Relaxed point defects in Ca4Sb2Te (I-42d)

Each is one defect in a periodic cell, named by the atoms that it adds and removes. Nearby atoms may have rearranged, and its site needn't be the most stable one. Unless it was free, the lattice is the bulk crystal's, which may come from another functional.

One interstitial Ca atom (Ca33Sb16Te8, charge +2), relaxed in r2SCAN+rVV10:
57
Lattice="0 -9.4394 9.4342 9.4394 0 9.4342 -9.4394 0 9.4342" pbc="T T T"
Ca 0.001 -0.003 4.758
Sb 1.281 -2.383 5.9
Ca -1.925 -0.766 6.918
Te 4.817 -0.021 7.056
Ca 4.04 -3.079 7.623
Sb -2.38 -3.506 8.282
Ca -0.709 -6.304 8.764
Ca 0.733 -3.068 8.924
Te -0.001 -0.003 9.464
Ca 6.372 -0.739 9.939
Ca -3.127 -0.728 10.119
Sb -3.506 -7.082 10.59
Sb -5.931 -2.362 10.593
Sb 3.505 -2.336 10.614
Ca 3.084 -5.395 11.25
Ca 6.354 -4.049 11.247
Ca -3.086 -4.023 11.284
Te 0.01 -4.633 11.732
Ca -0.766 -7.541 11.967
Ca -8.673 -1.901 11.964
Ca 0.716 -1.627 12.33
Sb 2.353 -8.172 12.972
Sb 7.085 -1.268 12.974
Sb -2.357 -1.242 13.016
Ca -3.999 -7.801 13.612
Ca 5.461 -7.791 13.616
Ca 3.977 -1.652 13.616
Ca -5.44 -1.642 13.613
Te -4.719 -4.723 14.13
Te 4.72 -4.722 14.11
Ca -7.783 -5.472 14.686
Ca 1.641 -5.444 14.69
Ca -1.657 -3.972 14.685
Ca 7.799 -3.999 14.689
Sb -1.277 -7.061 15.337
Sb 8.198 -7.063 15.3
Sb 1.243 -2.379 15.298
Ca -1.605 -0.712 15.977
Ca 1.921 -8.672 16.353
Te -4.82 -9.421 16.49
Ca 5.429 -6.371 17.023
Ca 4.008 -3.071 17.026
Ca -4.042 -6.363 17.055
Sb -7.087 -5.936 17.696
Sb 2.378 -5.932 17.719
Sb -2.355 -3.504 17.692
Ca 0.706 -3.137 18.197
Ca -0.734 -6.373 18.359
Te 0.001 -0.001 18.797
Ca -6.371 -8.705 19.374
Ca 3.126 -8.717 19.552
Sb -3.502 -7.109 20.044
Ca 3.082 -5.418 20.72
Te -0.015 -4.808 21.167
Ca -0.718 -7.815 21.766
Sb 2.355 -8.198 22.447
Ca 1.602 -8.729 25.409

One interstitial Ca atom (Ca33Sb16Te8, charge +1, atomic moments summing to 0.4 μB), loosely relaxed in r2SCAN+rVV10:
57
Lattice="0 -9.4394 9.4342 9.4394 0 9.4342 -9.4394 0 9.4342" pbc="T T T"
Ca 0 -0.003 4.743
Sb 1.302 -2.43 5.87
Ca -1.837 -0.72 6.898
Te 4.797 -0.018 7.067
Ca 4.029 -3.078 7.607
Sb -2.374 -3.497 8.281
Ca -0.707 -6.306 8.782
Ca 0.734 -3.064 8.904
Te 0.001 -0.002 9.503
Ca 6.368 -0.739 9.95
Ca -3.114 -0.726 10.1
Sb -5.927 -2.357 10.59
Sb 3.501 -2.344 10.613
Ca 3.084 -5.403 11.254
Ca -3.079 -4.032 11.28
Ca 6.354 -4.04 11.253
Te 0.015 -4.644 11.723
Ca -0.762 -7.592 11.999
Ca -8.68 -1.849 11.996
Ca 0.713 -1.631 12.334
Sb 2.401 -8.158 12.986
Sb 7.036 -1.282 12.99
Sb -2.36 -1.238 13.013
Ca -3.989 -7.805 13.613
Ca 5.467 -7.786 13.621
Ca 3.972 -1.654 13.621
Ca -5.45 -1.641 13.615
Te -4.719 -4.724 14.119
Te 4.719 -4.722 14.13
Ca -7.774 -5.481 14.681
Ca 1.637 -5.466 14.696
Ca -1.665 -3.962 14.68
Ca 7.802 -3.978 14.695
Sb 8.199 -7.06 15.308
Sb -1.3 -7.013 15.305
Sb 1.243 -2.384 15.304
Ca -1.616 -0.709 15.978
Ca 1.831 -8.717 16.332
Te -4.802 -9.424 16.503
Ca -4.031 -6.364 17.04
Ca 5.422 -6.372 17.027
Ca 4.016 -3.069 17.03
Sb -7.081 -5.941 17.695
Sb 2.373 -5.94 17.719
Sb -2.36 -3.5 17.693
Ca 0.706 -3.135 18.214
Ca -0.735 -6.378 18.34
Te 0 -0.001 18.788
Ca -6.369 -8.704 19.383
Ca 3.115 -8.719 19.534
Sb -3.5 -7.101 20.043
Sb 5.93 -7.086 20.022
Ca 3.076 -5.41 20.717
Te -0.018 -4.797 21.157
Ca -0.715 -7.809 21.77
Sb 2.357 -8.201 22.444
Ca 1.613 -8.733 25.41

Te in place of one Ca atom (Ca31Sb16Te9, charge +2), relaxed in r2SCAN+rVV10:
56
Lattice="0 -9.4394 9.4342 9.4394 0 9.4342 -9.4394 0 9.4342" pbc="T T T"
Ca 0.683 -1.631 2.852
Sb 1.244 -2.344 5.875
Ca -1.62 -0.713 6.516
Ca 4.027 -3.036 7.603
Sb -2.338 -3.616 8.171
Ca 0.73 -3.121 8.856
Ca -0.667 -6.39 9.02
Te -0.016 -0.119 9.339
Ca -3.09 -0.747 9.868
Ca 6.351 -0.72 9.981
Sb -5.9 -2.328 10.603
Sb 3.485 -2.342 10.609
Ca -3.085 -4.079 11.17
Ca 6.353 -3.991 11.249
Ca 3.041 -5.394 11.277
Te -0.031 -4.703 11.769
Ca 0.742 -1.624 12.259
Ca -0.732 -7.778 12.4
Sb 2.323 -8.177 12.962
Sb -2.375 -1.198 12.99
Sb 7.065 -1.199 12.971
Ca 5.351 -7.724 13.613
Ca 4.015 -1.666 13.61
Ca -5.546 -1.561 13.624
Ca -3.964 -7.773 13.664
Te 4.729 -4.707 14.125
Te -4.638 -4.611 14.054
Ca 7.821 -3.935 14.582
Ca -7.724 -5.357 14.652
Ca 1.666 -5.432 14.692
Ca -1.573 -4.046 14.736
Sb 1.232 -2.345 15.303
Sb -1.207 -7.066 15.405
Ca 1.629 -8.714 15.971
Ca -1.609 -0.755 16.073
Te 4.748 -9.415 16.431
Te -4.696 -9.434 16.464
Ca -3.932 -6.342 17.029
Ca 4.006 -3.07 17.027
Ca 5.374 -6.378 17.057
Sb -7.03 -5.957 17.678
Sb 2.343 -5.956 17.691
Sb -2.369 -3.491 17.699
Ca 0.703 -3.102 18.323
Ca -0.673 -6.47 18.542
Ca 3.052 -8.729 19.347
Ca -6.386 -8.734 19.414
Sb -3.533 -7.117 20.05
Sb 5.916 -7.118 20.064
Ca 3.047 -5.385 20.655
Te -0.005 -4.655 21.202
Te -0.896 -8.125 22.045
Sb 2.3 -8.164 22.379
Sb -1.14 -7.033 24.681
Ca 1.713 -8.74 25.434
Te -0.013 -9.431 28.26

Te in place of one Ca atom (Ca31Sb16Te9, charge -2), relaxed in r2SCAN+rVV10:
56
Lattice="0 -9.4394 9.4342 9.4394 0 9.4342 -9.4394 0 9.4342" pbc="T T T"
Ca 0.754 -1.519 2.954
Sb 1.292 -2.429 5.92
Ca -1.637 -0.753 6.561
Te -4.71 -0.032 6.983
Te 4.739 -0.029 7.074
Ca 4.029 -3.102 7.661
Sb -2.336 -3.491 8.263
Ca 0.733 -3.093 8.924
Ca -0.655 -6.371 8.98
Te 0.073 -0.109 9.231
Te 9.408 -0.041 9.448
Ca 6.356 -0.797 10.021
Ca -2.988 -0.586 10.125
Sb -3.429 -7.113 10.615
Sb -5.86 -2.335 10.601
Sb 3.471 -2.337 10.625
Ca 2.98 -5.347 11.319
Ca 6.508 -4.189 11.3
Ca -3.074 -4.007 11.252
Te -0.011 -4.668 11.792
Ca -0.695 -7.745 12.371
Ca 0.539 -1.222 12.354
Sb 2.386 -8.184 13.011
Sb 7.09 -1.272 13.002
Sb -2.466 -1.449 13.092
Ca -3.996 -7.878 13.56
Ca -5.45 -1.704 13.65
Ca 3.97 -1.661 13.589
Ca 5.585 -7.875 13.652
Te -4.722 -4.786 14.106
Te 4.767 -4.774 14.104
Ca -7.811 -5.503 14.636
Ca 1.688 -5.449 14.732
Ca 7.853 -4.069 14.692
Ca -1.618 -4.036 14.693
Sb 1.252 -2.376 15.314
Sb -1.173 -7.097 15.367
Sb 8.283 -7.111 15.487
Ca 1.672 -8.782 15.983
Ca -1.627 -0.735 16.012
Ca -3.944 -6.351 16.763
Ca 5.522 -6.401 17.051
Ca 4.065 -3.052 17.053
Sb -6.999 -5.997 17.711
Sb 2.429 -5.966 17.697
Sb -2.334 -3.533 17.715
Ca 0.756 -3.081 18.366
Ca -0.616 -6.449 18.479
Ca -6.496 -8.827 19.413
Ca 3.083 -8.721 19.413
Sb -4.007 -6.997 19.69
Ca 3.119 -5.435 20.701
Te -1.681 -7.306 21.214
Te 0.228 -4.398 21.215
Sb 2.391 -8.161 22.392
Ca 1.658 -8.738 25.378

Te in place of one Ca atom (Ca31Sb16Te9, charge -4), relaxed in r2SCAN+rVV10:
56
Lattice="0 -9.4394 9.4342 9.4394 0 9.4342 -9.4394 0 9.4342" pbc="T T T"
Ca 0.733 -1.554 2.869
Sb 1.263 -2.435 5.812
Ca -1.642 -0.737 6.538
Te -4.703 -0.003 7.058
Te 4.712 -0.005 7.064
Ca 3.995 -3.069 7.603
Sb -2.374 -3.452 8.268
Ca 0.724 -3.144 8.848
Ca -0.714 -6.348 9.002
Te 0.178 -0.194 9.014
Ca 6.36 -0.712 9.98
Ca -2.794 -0.459 10.208
Sb -3.46 -7.081 10.62
Sb -5.937 -2.333 10.605
Sb 3.466 -2.335 10.606
Ca 2.983 -5.395 11.197
Ca -3.118 -3.988 11.25
Ca 6.327 -4.018 11.251
Te -0.013 -4.66 11.779
Ca -0.661 -7.725 12.379
Ca 0.512 -1.151 12.35
Sb 2.42 -8.151 12.961
Sb 7.082 -1.217 12.98
Sb -2.531 -1.566 13.136
Ca -3.881 -7.802 13.647
Ca -5.487 -1.641 13.626
Ca 3.953 -1.589 13.585
Te 4.743 -4.721 14.106
Te -4.781 -4.784 14.167
Ca -7.884 -5.534 14.581
Ca 1.679 -5.416 14.698
Ca -1.675 -4.066 14.719
Ca 7.807 -4.035 14.693
Sb 1.232 -2.35 15.316
Sb -1.183 -7.068 15.405
Sb 8.203 -7.084 15.528
Ca 1.676 -8.763 15.895
Ca -1.662 -0.728 15.991
Ca -4.047 -6.343 16.944
Ca 5.47 -6.397 17.01
Ca 4.031 -3.029 17.062
Sb -7.161 -5.924 17.613
Sb 2.369 -5.954 17.704
Sb -2.385 -3.469 17.697
Ca 0.688 -3.12 18.344
Ca -0.736 -6.562 18.703
Te 0.005 -0.019 18.866
Ca -6.362 -8.715 19.365
Ca 3.054 -8.71 19.408
Sb -3.875 -6.922 19.836
Ca 3.052 -5.419 20.718
Te 0.009 -4.476 21.172
Te -0.907 -7.983 21.36
Sb 2.596 -8.181 22.461
Ca -3.54 -7.799 22.824
Ca 1.643 -8.708 25.397

Te in place of one Ca atom (Ca31Sb16Te9, charge +1, atomic moments summing to 0.5 μB), relaxed in r2SCAN+rVV10:
56
Lattice="0 -9.4394 9.4342 9.4394 0 9.4342 -9.4394 0 9.4342" pbc="T T T"
Ca 0.675 -1.651 2.838
Sb 1.238 -2.351 5.87
Ca -1.618 -0.717 6.522
Te -4.683 -0.009 7.034
Ca 4.023 -3.024 7.598
Sb -2.343 -3.601 8.165
Ca 0.719 -3.114 8.859
Ca -0.669 -6.402 9.038
Te -0.018 -0.111 9.353
Ca -3.099 -0.696 9.901
Ca 6.36 -0.723 9.978
Sb -3.483 -7.112 10.61
Sb -5.913 -2.33 10.593
Sb 3.482 -2.334 10.6
Ca 3.037 -5.394 11.229
Ca -3.082 -4.077 11.156
Ca 6.345 -4.015 11.235
Te -0.022 -4.677 11.773
Ca 0.735 -1.526 12.282
Ca -0.712 -7.773 12.405
Sb 2.324 -8.17 12.96
Sb -2.478 -1.307 13.032
Sb 7.082 -1.203 12.968
Ca 5.387 -7.703 13.512
Ca -5.586 -1.552 13.626
Ca 4.025 -1.618 13.592
Ca -3.92 -7.763 13.652
Te 4.738 -4.698 14.109
Te -4.633 -4.599 14.056
Ca -7.718 -5.378 14.625
Ca 7.83 -3.942 14.574
Ca 1.68 -5.43 14.686
Ca -1.57 -4.049 14.74
Sb 1.236 -2.34 15.3
Sb -1.195 -7.065 15.416
Sb 8.326 -7.017 15.35
Ca 1.632 -8.716 15.978
Ca -1.598 -0.749 16.065
Te 4.756 -9.406 16.417
Ca 5.395 -6.381 17.039
Ca -3.976 -6.333 16.995
Ca 4.007 -3.069 17.023
Sb -7.079 -5.935 17.643
Sb 2.342 -5.966 17.692
Sb -2.371 -3.48 17.696
Ca 0.702 -3.128 18.323
Ca -0.714 -6.487 18.582
Te 0.002 -0.017 18.833
Ca -6.389 -8.714 19.392
Ca 3.065 -8.721 19.372
Sb -3.646 -7.072 19.95
Ca 3.064 -5.395 20.654
Te -0.008 -4.695 21.206
Te -0.996 -8.314 22.28
Sb 2.485 -8.142 22.403
Ca 1.726 -8.72 25.396

Te in place of one Ca atom (Ca31Sb16Te9, charge -1, atomic moments summing to 0.5 μB), relaxed in r2SCAN+rVV10:
56
Lattice="0 -9.4394 9.4342 9.4394 0 9.4342 -9.4394 0 9.4342" pbc="T T T"
Ca 0.714 -1.592 2.899
Sb 1.276 -2.435 5.872
Ca -1.626 -0.743 6.526
Te -4.699 -0.014 7.02
Te 4.731 -0.005 7.061
Ca 4.026 -3.074 7.631
Sb -2.35 -3.493 8.259
Ca 0.741 -3.124 8.888
Ca -0.646 -6.376 9.017
Te 0.088 -0.151 9.182
Ca -3.005 -0.696 9.971
Ca 6.372 -0.721 9.98
Sb -3.445 -7.096 10.63
Sb -5.918 -2.351 10.602
Sb 3.478 -2.337 10.62
Ca -3.086 -4.025 11.236
Ca 3.004 -5.372 11.33
Ca 6.382 -3.99 11.269
Te -0.008 -4.657 11.794
Ca 0.597 -1.294 12.311
Ca -0.697 -7.752 12.388
Sb 2.381 -8.188 12.986
Sb -2.459 -1.358 13.032
Sb 7.079 -1.232 12.983
Ca -3.996 -7.839 13.586
Ca -5.485 -1.659 13.625
Ca 3.973 -1.63 13.599
Ca 5.528 -7.797 13.69
Te -4.692 -4.728 14.105
Te 4.765 -4.733 14.106
Ca -7.802 -5.506 14.662
Ca 1.686 -5.45 14.729
Ca 7.844 -4.058 14.691
Ca -1.596 -4.022 14.702
Sb 1.244 -2.368 15.304
Sb -1.17 -7.077 15.383
Sb 8.293 -7.083 15.525
Ca 1.669 -8.78 15.959
Ca -1.621 -0.709 16.024
Ca -3.91 -6.33 16.829
Ca 4.033 -3.063 17.047
Ca 5.515 -6.384 17.072
Sb -6.954 -5.991 17.736
Sb 2.407 -5.971 17.704
Sb -2.356 -3.496 17.696
Ca 0.718 -3.108 18.341
Ca -0.634 -6.512 18.548
Te 0.001 -0.034 18.878
Ca -6.434 -8.792 19.409
Ca 3.076 -8.715 19.408
Sb -3.779 -7.024 19.81
Ca 3.075 -5.432 20.709
Te 0.051 -4.543 21.189
Te -1.523 -7.658 21.387
Sb 2.386 -8.16 22.403
Ca 1.661 -8.739 25.399

Te in place of one Ca atom (Ca31Sb16Te9, charge -3, atomic moments summing to 0.5 μB), relaxed in r2SCAN+rVV10:
56
Lattice="0 -9.4394 9.4342 9.4394 0 9.4342 -9.4394 0 9.4342" pbc="T T T"
Ca 0.731 -1.534 2.884
Sb 1.265 -2.428 5.84
Ca -1.641 -0.736 6.541
Te -4.719 -0.003 7.008
Te 4.721 -0.002 7.057
Ca 4.014 -3.075 7.605
Sb -2.358 -3.461 8.272
Ca 0.743 -3.136 8.874
Ca -0.684 -6.354 9.014
Te 0.168 -0.172 9.071
Ca 6.368 -0.72 9.984
Ca -2.857 -0.575 10.169
Sb -3.46 -7.091 10.626
Sb -5.906 -2.328 10.596
Sb 3.486 -2.342 10.597
Ca 3.019 -5.396 11.251
Ca -3.103 -4.016 11.261
Ca 6.375 -4.018 11.263
Te 0.003 -4.663 11.783
Ca 0.439 -1.095 12.331
Ca -0.687 -7.727 12.386
Sb 2.411 -8.156 12.966
Sb 7.067 -1.222 12.985
Sb -2.534 -1.557 13.139
Ca -3.964 -7.825 13.616
Ca -5.494 -1.664 13.625
Ca 3.923 -1.612 13.564
Te 4.758 -4.733 14.099
Te -4.77 -4.798 14.152
Ca -7.858 -5.507 14.623
Ca 1.678 -5.417 14.699
Ca -1.658 -4.068 14.716
Ca 7.824 -4.036 14.692
Sb 1.226 -2.345 15.294
Sb -1.19 -7.08 15.392
Sb 8.233 -7.083 15.537
Ca 1.674 -8.764 15.908
Ca -1.648 -0.735 16
Ca -3.995 -6.353 16.923
Ca 5.494 -6.389 17.035
Ca 4.041 -3.032 17.049
Sb 2.396 -5.95 17.689
Sb -7.081 -5.947 17.668
Sb -2.368 -3.485 17.699
Ca 0.714 -3.092 18.338
Ca -0.668 -6.5 18.596
Te 0.009 -0.019 18.873
Ca -6.368 -8.743 19.372
Ca 3.08 -8.714 19.393
Sb -3.791 -7 19.849
Ca 3.049 -5.407 20.705
Te 0.05 -4.435 21.162
Te -1.139 -7.804 21.301
Sb 2.456 -8.152 22.407
Ca -3.656 -7.84 22.947
Ca 1.636 -8.71 25.394

Sb in place of one Ca atom (Ca31Sb17Te8, charge +1), relaxed in r2SCAN+rVV10:
56
Lattice="0 -9.4394 9.4342 9.4394 0 9.4342 -9.4394 0 9.4342" pbc="T T T"
Ca 0.699 -1.615 2.856
Sb 1.25 -2.344 5.863
Ca -1.628 -0.701 6.519
Ca 4.017 -3.038 7.593
Sb -2.356 -3.552 8.195
Ca 0.721 -3.111 8.845
Ca -0.688 -6.379 8.947
Te 0.006 -0.105 9.323
Ca -3.069 -0.716 9.9
Ca 6.359 -0.713 9.97
Sb -3.505 -7.098 10.613
Sb -5.916 -2.319 10.593
Sb 3.487 -2.34 10.601
Ca -3.078 -4.039 11.19
Ca 6.357 -3.993 11.245
Ca 3.052 -5.4 11.251
Te -0.022 -4.701 11.749
Ca 0.732 -1.625 12.262
Ca -0.732 -7.76 12.378
Sb 2.332 -8.174 12.96
Sb -2.337 -1.184 12.986
Sb 7.068 -1.196 12.967
Ca -3.995 -7.77 13.639
Ca 5.381 -7.737 13.601
Ca 4.008 -1.655 13.603
Ca -5.491 -1.578 13.604
Te 4.728 -4.705 14.118
Te -4.671 -4.646 14.06
Ca -7.751 -5.38 14.649
Ca 7.814 -3.945 14.613
Ca 1.656 -5.429 14.686
Ca -1.601 -4.025 14.713
Sb 1.236 -2.351 15.304
Sb -1.22 -7.055 15.394
Ca 1.63 -8.716 15.965
Ca -1.616 -0.737 16.038
Te 4.74 -9.411 16.434
Te -4.707 -9.423 16.455
Ca 5.392 -6.361 17.045
Ca -3.952 -6.349 17.05
Ca 4.005 -3.055 17.027
Sb 2.348 -5.952 17.691
Sb -7.054 -5.947 17.664
Sb -2.374 -3.482 17.69
Ca 0.7 -3.097 18.318
Ca -0.681 -6.473 18.549
Ca -6.374 -8.713 19.399
Ca 3.058 -8.72 19.355
Sb -3.53 -7.098 20.052
Ca 3.059 -5.384 20.66
Te 0.001 -4.644 21.205
Sb -0.824 -8.032 22.005
Sb 2.288 -8.177 22.376
Sb -1.179 -7.055 24.693
Ca 1.682 -8.731 25.411
Te -0.006 -9.428 28.252

Sb in place of one Ca atom (Ca31Sb17Te8, charge -1), loosely relaxed in r2SCAN+rVV10:
56
Lattice="0 -9.4394 9.4342 9.4394 0 9.4342 -9.4394 0 9.4342" pbc="T T T"
Ca 0.705 -1.626 2.824
Sb 1.229 -2.343 5.85
Ca -1.643 -0.687 6.552
Ca 4.005 -3.039 7.581
Sb -2.383 -3.527 8.21
Ca 0.702 -3.111 8.839
Ca -0.683 -6.392 9.027
Te 0.018 -0.114 9.326
Ca 6.379 -0.714 9.934
Ca -3.049 -0.662 9.983
Sb -3.465 -7.097 10.605
Sb -5.957 -2.326 10.571
Sb 3.479 -2.346 10.59
Ca 3.054 -5.421 11.2
Ca -3.115 -4.021 11.211
Ca 6.344 -4.026 11.219
Te -0.017 -4.704 11.761
Ca 0.681 -1.578 12.317
Ca -0.691 -7.764 12.408
Sb 2.379 -8.178 12.951
Sb -2.496 -1.39 12.983
Sb 7.083 -1.173 12.955
Ca 5.596 -7.724 13.458
Ca -3.934 -7.746 13.644
Ca -5.511 -1.603 13.597
Ca 4.01 -1.62 13.577
Te -4.744 -4.691 14.126
Te 4.721 -4.703 14.088
Ca -7.815 -5.389 14.623
Ca 7.781 -3.879 14.595
Ca 1.673 -5.448 14.676
Ca -1.653 -4.033 14.701
Sb 1.271 -2.407 15.305
Sb -1.2 -7.05 15.422
Sb 8.154 -6.864 15.465
Ca -1.574 -0.719 15.932
Ca 1.637 -8.732 15.96
Te -4.723 -9.429 16.435
Te 4.753 -9.417 16.419
Ca 5.384 -6.375 17.041
Ca -4.006 -6.335 17.011
Ca 3.999 -3.05 17.017
Sb -7.122 -5.935 17.623
Sb 2.334 -5.98 17.697
Sb -2.378 -3.475 17.682
Ca 0.685 -3.135 18.31
Ca -0.72 -6.532 18.669
Te 0.006 -0.02 18.791
Ca -6.381 -8.697 19.339
Ca 3.07 -8.729 19.351
Sb -3.633 -7.062 19.936
Ca 3.056 -5.388 20.659
Te -0.015 -4.641 21.206
Sb 2.511 -8.125 22.34
Sb -0.519 -8.417 22.717
Ca 1.63 -8.759 25.301

Sb in place of one Ca atom (Ca31Sb17Te8, charge -3), loosely relaxed in r2SCAN+rVV10:
56
Lattice="0 -9.4394 9.4342 9.4394 0 9.4342 -9.4394 0 9.4342" pbc="T T T"
Ca 0.741 -1.468 2.95
Sb 1.271 -2.409 5.91
Ca -1.636 -0.774 6.55
Te -4.72 -0.032 6.972
Te 4.721 -0.026 7.066
Ca 4.019 -3.096 7.64
Sb -2.337 -3.511 8.237
Ca 0.729 -3.084 8.938
Ca -0.661 -6.365 8.976
Te 0.065 -0.101 9.209
Te 9.415 -0.038 9.456
Ca 6.348 -0.815 10.03
Ca -2.975 -0.616 10.128
Sb -3.432 -7.117 10.613
Sb -5.841 -2.325 10.568
Sb 3.472 -2.336 10.6
Ca -3.058 -4.011 11.245
Ca 3.034 -5.374 11.251
Ca 6.57 -4.262 11.306
Te 0.007 -4.682 11.779
Ca -0.694 -7.731 12.363
Ca 0.381 -0.903 12.379
Sb 2.382 -8.167 12.996
Sb 7.072 -1.29 13.001
Sb -2.516 -1.478 13.109
Ca 3.92 -1.649 13.55
Ca -3.965 -7.87 13.588
Ca 5.624 -7.863 13.587
Ca -5.483 -1.697 13.632
Te -4.724 -4.784 14.12
Te 4.733 -4.752 14.101
Ca -7.808 -5.474 14.624
Ca 7.828 -4.135 14.639
Ca 1.676 -5.427 14.694
Ca -1.632 -4.043 14.696
Sb 1.216 -2.342 15.281
Sb -1.196 -7.098 15.363
Sb 8.28 -7.15 15.496
Ca 1.658 -8.764 15.963
Ca -1.649 -0.749 16.031
Ca -3.988 -6.369 16.854
Ca 5.523 -6.415 17.028
Ca 4.063 -3.055 17.02
Sb -7.055 -5.96 17.671
Sb 2.429 -5.959 17.672
Sb -2.338 -3.537 17.723
Ca 0.764 -3.071 18.352
Ca -0.623 -6.449 18.485
Ca -6.454 -8.8 19.388
Ca 3.083 -8.722 19.396
Sb -3.904 -7.103 19.762
Ca 3.146 -5.42 20.678
Te 0.303 -4.343 21.217
Sb -1.558 -7.204 21.29
Sb 2.451 -8.113 22.395
Ca 1.65 -8.712 25.383

Sb in place of one Ca atom (Ca31Sb17Te8, charge -2, atomic moments summing to 0.4 μB), loosely relaxed in r2SCAN+rVV10:
56
Lattice="0 -9.4394 9.4342 9.4394 0 9.4342 -9.4394 0 9.4342" pbc="T T T"
Ca 0.715 -1.625 2.832
Sb 1.225 -2.378 5.848
Ca -1.629 -0.689 6.551
Te -4.694 0 7.014
Ca 3.981 -3.074 7.559
Sb -2.405 -3.473 8.239
Ca 0.693 -3.104 8.85
Ca -0.7 -6.359 9.036
Te 0.018 -0.095 9.31
Ca 6.379 -0.712 9.918
Ca -3.048 -0.678 10.009
Sb -3.457 -7.095 10.618
Sb 3.468 -2.368 10.563
Sb -5.98 -2.345 10.568
Ca 3.049 -5.431 11.19
Ca -3.127 -4.029 11.23
Ca 6.341 -4.023 11.207
Te -0.007 -4.687 11.765
Ca 0.595 -1.446 12.346
Ca -0.672 -7.761 12.39
Sb 7.097 -1.181 12.946
Sb 2.401 -8.183 12.953
Sb -2.511 -1.456 12.968
Ca 4.014 -1.651 13.538
Ca -5.485 -1.637 13.584
Ca -3.893 -7.775 13.653
Te 4.695 -4.721 14.072
Te -4.795 -4.747 14.152
Ca -7.924 -5.487 14.592
Ca 7.743 -3.872 14.625
Ca 1.656 -5.444 14.671
Ca -1.683 -4.018 14.679
Sb 1.27 -2.409 15.297
Sb -1.197 -7.049 15.408
Sb 8.001 -6.797 15.583
Ca -1.559 -0.651 15.847
Ca 1.642 -8.751 15.94
Te 4.74 -9.435 16.426
Ca -4.017 -6.339 17.009
Ca 3.986 -3.041 17.01
Ca 5.327 -6.368 17.087
Sb -7.13 -5.961 17.617
Sb 2.307 -5.977 17.7
Sb -2.383 -3.467 17.667
Ca 0.671 -3.117 18.299
Ca -0.732 -6.51 18.645
Te 0.005 -0.006 18.777
Ca 3.083 -8.758 19.313
Ca -6.375 -8.71 19.345
Sb -3.623 -7.065 19.938
Ca 3.058 -5.42 20.676
Te -0.02 -4.62 21.186
Sb 2.654 -8.229 22.292
Sb -0.262 -8.136 22.876
Ca -3.732 -7.77 22.898
Ca 1.689 -8.778 25.301

Ca in place of one Te atom (Ca33Sb16Te7, charge +4), relaxed in r2SCAN+rVV10:
56
Lattice="0 -9.4394 9.4342 9.4394 0 9.4342 -9.4394 0 9.4342" pbc="T T T"
Ca 0.715 -1.836 3.154
Sb 1.26 -2.437 6.03
Ca -1.606 -0.708 6.488
Ca 4.02 -3.032 7.613
Sb -2.419 -3.403 8.267
Ca -0.787 -5.981 8.899
Ca 0.705 -2.989 8.996
Te 0.005 0 9.393
Ca -9.405 -0.011 9.463
Ca -2.971 -0.691 9.876
Ca 5.992 -0.808 9.964
Sb -3.153 -7.231 10.524
Sb -6.304 -2.192 10.521
Sb 3.412 -2.403 10.624
Ca 3.038 -5.44 11.289
Ca -3.029 -4.025 11.263
Ca 6.401 -3.987 11.286
Te 0.013 -4.624 11.862
Ca 0.715 -1.61 12.386
Ca -0.722 -7.596 12.584
Sb 2.251 -8.268 12.822
Sb -2.432 -1.249 12.848
Sb 7.185 -1.164 12.831
Ca -3.983 -7.776 13.58
Ca 5.368 -7.794 13.573
Ca -5.459 -1.653 13.576
Ca 4.073 -1.636 13.573
Te -4.72 -4.714 14.101
Te 4.719 -4.715 14.124
Ca -7.773 -5.45 14.708
Ca 1.648 -5.363 14.733
Ca 7.79 -4.07 14.737
Ca -1.665 -3.982 14.708
Sb 8.278 -7.178 15.485
Sb -1.254 -6.995 15.464
Sb 1.164 -2.251 15.485
Ca -1.811 -0.726 15.735
Ca 1.608 -8.724 15.916
Te -4.633 -9.434 16.391
Te 4.634 -9.434 16.387
Ca -4.014 -6.39 17.045
Ca 5.454 -6.41 17.027
Ca 3.983 -3.019 17.03
Sb 2.419 -6.03 17.699
Sb -7.199 -6.225 17.773
Sb -2.241 -3.208 17.768
Ca 0.782 -3.461 18.327
Ca -0.697 -6.454 18.431
Ca 2.983 -8.742 19.309
Ca -5.969 -8.614 19.399
Sb -3.399 -7.026 20.056
Ca 3.03 -5.403 20.696
Te -0.015 -4.805 21.294
Ca -0.714 -7.82 21.825
Sb 2.43 -8.18 22.279
Ca 1.814 -8.702 25.165

Ca in place of one Te atom (Ca33Sb16Te7, charge -2), loosely relaxed in r2SCAN+rVV10:
56
Lattice="0 -9.4394 9.4342 9.4394 0 9.4342 -9.4394 0 9.4342" pbc="T T T"
Ca 0.021 0 0.272
Ca 0.7 -1.8 3.065
Sb 1.242 -2.391 5.968
Ca -1.631 -0.718 6.509
Te 4.664 -0.007 7.002
Ca 4.005 -3.076 7.607
Sb -2.387 -3.449 8.263
Ca -0.716 -6.283 8.879
Ca 0.707 -3.08 8.94
Ca 6.2 -0.767 9.909
Ca -3.035 -0.71 9.952
Sb -3.383 -7.125 10.6
Sb 3.449 -2.364 10.613
Sb -6.067 -2.301 10.602
Ca 3.034 -5.447 11.237
Ca 6.406 -3.98 11.235
Ca -3.087 -3.998 11.255
Te -0.012 -4.654 11.769
Ca 0.723 -1.631 12.352
Ca -0.709 -7.637 12.498
Sb 2.339 -8.226 12.93
Sb -2.372 -1.235 12.935
Sb 7.096 -1.205 12.942
Ca -4.002 -7.812 13.602
Ca 5.417 -7.778 13.604
Ca 4.025 -1.657 13.61
Ca -5.439 -1.622 13.602
Te -4.718 -4.718 14.1
Te 4.72 -4.718 14.09
Ca -7.8 -5.444 14.686
Ca 1.678 -5.4 14.706
Ca -1.637 -3.988 14.684
Ca 7.762 -4.032 14.707
Sb 8.201 -7.062 15.312
Sb 1.242 -2.372 15.31
Sb -1.236 -7.037 15.402
Ca 1.632 -8.711 15.939
Ca -1.693 -0.692 15.926
Te -4.661 -9.422 16.435
Ca -4.003 -6.351 17.038
Ca 5.465 -6.416 17.073
Ca 3.974 -3.007 17.077
Sb -7.052 -5.961 17.671
Sb 2.387 -5.98 17.698
Sb -2.384 -3.467 17.669
Ca 0.713 -3.153 18.31
Ca -0.703 -6.357 18.377
Te 0.002 -9.438 18.817
Ca -6.175 -8.655 19.337
Ca 3.044 -8.721 19.384
Sb -3.439 -7.066 20.044
Ca 3.084 -5.432 20.691
Te 0.007 -4.78 21.206
Ca -0.719 -7.803 21.788
Sb 2.373 -8.195 22.365
Ca 1.699 -8.74 25.356
